Relaxed point defects in Rh5Ga2Ge (Pbam)

Each is one defect in a periodic cell, named by the atoms that it adds and removes. Nearby atoms may have rearranged, and its site needn't be the most stable one. Unless it was free, the lattice is the bulk crystal's, which may come from another functional.

One Rh vacancy (Ga16Ge8Rh39), relaxed in r2SCAN:
63
Lattice="-5.3093 0 8.1743 0 0 -16.3487 0 -10.1585 0" pbc="T T T"
Rh -0.002 -0.015 -16.338
Ga -0.688 -8.691 -14.305
Rh -0.856 -6.102 -14.305
Rh -1.904 -7.84 -12.255
Rh -2.644 -5.078 -12.255
Rh -0.765 -2.775 -12.261
Rh -0.002 -0.015 -12.272
Rh -0.827 -6.174 -10.264
Rh -3.541 -9.059 -10.21
Ga -0.695 -8.723 -10.221
Ga -3.323 -6.522 -10.213
Ga -1.953 -3.655 -10.212
Rh -1.787 -1.095 -10.201
Rh -1.909 -7.848 -8.176
Rh -2.649 -5.078 -8.165
Rh -3.427 -2.33 -8.152
Ge -2.668 -0.01 -8.171
Rh -0.013 -0.003 -8.165
Rh -4.566 -7.362 -8.142
Ge -5.207 -5.004 -8.086
Rh -0.763 -2.793 -8.145
Rh -3.53 -9.074 -6.131
Ga -0.68 -8.702 -6.131
Ga -3.321 -6.541 -6.131
Rh -0.873 -6.163 -6.131
Ga -2.235 -3.618 -6.131
Ga -4.664 -1.586 -6.131
Rh -1.802 -1.12 -6.131
Ge -5.207 -5.004 -4.176
Rh -1.909 -7.848 -4.086
Rh -4.566 -7.362 -4.12
Rh -2.649 -5.078 -4.097
Rh -0.763 -2.793 -4.116
Rh -3.427 -2.33 -4.109
Ge -2.668 -0.01 -4.09
Rh -0.013 -0.003 -4.096
Rh -3.541 -9.059 -2.051
Rh -4.438 -3.963 -2.058
Rh -1.787 -1.095 -2.061
Ga -0.695 -8.723 -2.041
Ga -3.323 -6.522 -2.049
Rh -0.827 -6.174 -1.998
Ga -1.953 -3.655 -2.049
Ga -4.625 -1.43 -2.035
Ge -2.659 -10.157 -0.006
Rh -1.904 -7.84 -0.007
Rh -4.564 -7.388 -0.001
Ge -5.295 -5.081 -0.006
Rh -2.644 -5.078 -0.007
Rh -0.765 -2.775 0
Rh -3.412 -2.309 0.004
Rh -3.515 -9.061 2.044
Ga -3.332 -6.517 2.044
Rh -4.418 -3.993 2.044
Ga -1.959 -3.652 2.044
Ga -4.641 -1.456 2.044
Rh -1.777 -1.113 2.044
Ge -2.659 -10.157 4.093
Rh -4.564 -7.388 4.088
Ge -5.295 -5.081 4.093
Rh -3.412 -2.309 4.084
Rh -4.438 -3.963 6.145
Ga -4.625 -1.43 6.122

One Ga vacancy (Ga15Ge8Rh40), relaxed in r2SCAN:
63
Lattice="-5.3093 0 8.1743 0 0 -16.3487 0 -10.1585 0" pbc="T T T"
Ga -0.674 -8.773 -14.305
Rh -0.86 -6.178 -14.305
Rh -1.912 -7.843 -12.274
Rh -2.645 -5.076 -12.261
Ge -2.632 -0.01 -12.272
Rh -0.732 -2.739 -12.23
Rh -3.518 -9.058 -10.229
Ga -0.691 -8.74 -10.235
Ga -3.349 -6.513 -10.222
Rh -0.874 -6.18 -10.217
Ga -1.967 -3.633 -10.199
Rh -1.786 -1.094 -10.195
Rh -1.913 -7.867 -8.189
Rh -4.569 -7.385 -8.182
Ge -5.304 -5.062 -8.173
Rh -2.666 -5.081 -8.165
Ge -0.007 -5.082 -8.163
Rh -0.741 -2.772 -8.157
Rh -3.425 -2.329 -8.151
Ge -2.728 -0.023 -8.136
Rh -3.522 -9.007 -6.131
Ga -0.697 -8.725 -6.131
Ga -3.372 -6.489 -6.131
Rh -0.889 -6.181 -6.131
Rh -4.512 -3.872 -6.131
Ga -2.039 -3.592 -6.131
Rh -1.77 -1.084 -6.131
Rh -1.913 -7.867 -4.072
Rh -4.569 -7.385 -4.079
Ge -5.304 -5.062 -4.088
Rh -2.666 -5.081 -4.097
Ge -0.007 -5.082 -4.098
Rh -0.741 -2.772 -4.105
Rh -3.425 -2.329 -4.111
Rh -5.306 -0.009 -4.083
Ge -2.728 -0.023 -4.126
Ga -1.967 -3.633 -2.063
Rh -1.786 -1.094 -2.066
Rh -3.518 -9.058 -2.033
Ga -0.691 -8.74 -2.027
Ga -3.349 -6.513 -2.039
Rh -0.874 -6.18 -2.044
Rh -4.434 -3.979 -2.031
Ga -4.608 -1.434 -2.045
Rh -1.912 -7.843 0.012
Rh -4.572 -7.396 0.004
Rh -2.645 -5.076 -0.001
Rh -0.732 -2.739 -0.031
Rh -3.386 -2.305 0.006
Rh -5.303 -0.001 -0.001
Ge -2.632 -0.01 0.01
Rh -3.516 -9.077 2.044
Ga -3.339 -6.523 2.044
Rh -4.41 -3.986 2.044
Ga -1.924 -3.611 2.044
Ga -4.606 -1.437 2.044
Rh -1.677 -1.095 2.044
Rh -4.572 -7.396 4.083
Rh -3.386 -2.305 4.081
Rh -5.303 -0.001 4.088
Rh -4.434 -3.979 6.118
Ga -4.608 -1.434 6.133
Rh -5.306 -0.009 8.17

One Ge vacancy (Ga16Ge7Rh40), relaxed in r2SCAN:
63
Lattice="-5.3093 0 8.1743 0 0 -16.3487 0 -10.1585 0" pbc="T T T"
Rh -0.853 -6.157 -14.373
Ga -0.686 -8.716 -14.314
Rh -1.901 -7.832 -12.288
Ge 0 -5.079 -12.282
Rh -0.753 -2.778 -12.273
Rh 0 0 -12.268
Rh -3.517 -9.035 -10.222
Ga -0.706 -8.713 -10.218
Ga -3.41 -6.446 -10.168
Rh -0.884 -6.177 -10.232
Ga -1.971 -3.636 -10.22
Rh -1.773 -1.094 -10.213
Ge -2.662 -10.153 -8.174
Rh -1.942 -7.82 -8.174
Rh -4.617 -7.317 -8.174
Rh -2.618 -5.057 -8.174
Ge 0 -5.079 -8.174
Rh -0.722 -2.765 -8.174
Rh -3.395 -2.333 -8.174
Rh 0 0 -8.174
Ga -3.41 -6.446 -6.18
Rh -4.456 -4.002 -6.198
Rh -3.517 -9.035 -6.127
Ga -0.706 -8.713 -6.13
Rh -0.884 -6.177 -6.117
Ga -1.971 -3.636 -6.129
Ga -4.623 -1.442 -6.139
Rh -1.773 -1.094 -6.136
Rh -1.901 -7.832 -4.061
Rh -4.557 -7.381 -4.098
Rh -2.655 -5.079 -4.087
Ge 0 -5.079 -4.067
Rh -0.753 -2.778 -4.076
Rh -3.408 -2.326 -4.113
Ge -2.655 0 -4.087
Rh 0 0 -4.081
Rh -4.425 -3.981 -2.057
Rh -3.537 -9.065 -2.039
Ga -0.686 -8.716 -2.035
Ga -3.338 -6.522 -2.045
Rh -0.853 -6.157 -1.976
Ga -1.899 -3.712 -1.994
Ga -4.603 -1.446 -2.044
Rh -1.793 -1.123 -2.047
Rh -1.914 -7.826 0
Rh -4.588 -7.393 0
Rh -2.691 -5.102 0
Rh -0.692 -2.842 0
Rh -3.368 -2.339 0
Ge -2.648 -0.006 0
Rh 0 0 0
Rh -3.537 -9.065 2.039
Ga -3.338 -6.522 2.045
Ga -1.899 -3.712 1.994
Ga -4.603 -1.446 2.044
Rh -1.793 -1.123 2.047
Rh -4.425 -3.981 2.057
Rh -4.557 -7.381 4.098
Rh -2.655 -5.079 4.087
Rh -3.408 -2.326 4.113
Ge -2.655 0 4.087
Ga -4.623 -1.442 6.139
Rh -4.456 -4.002 6.198
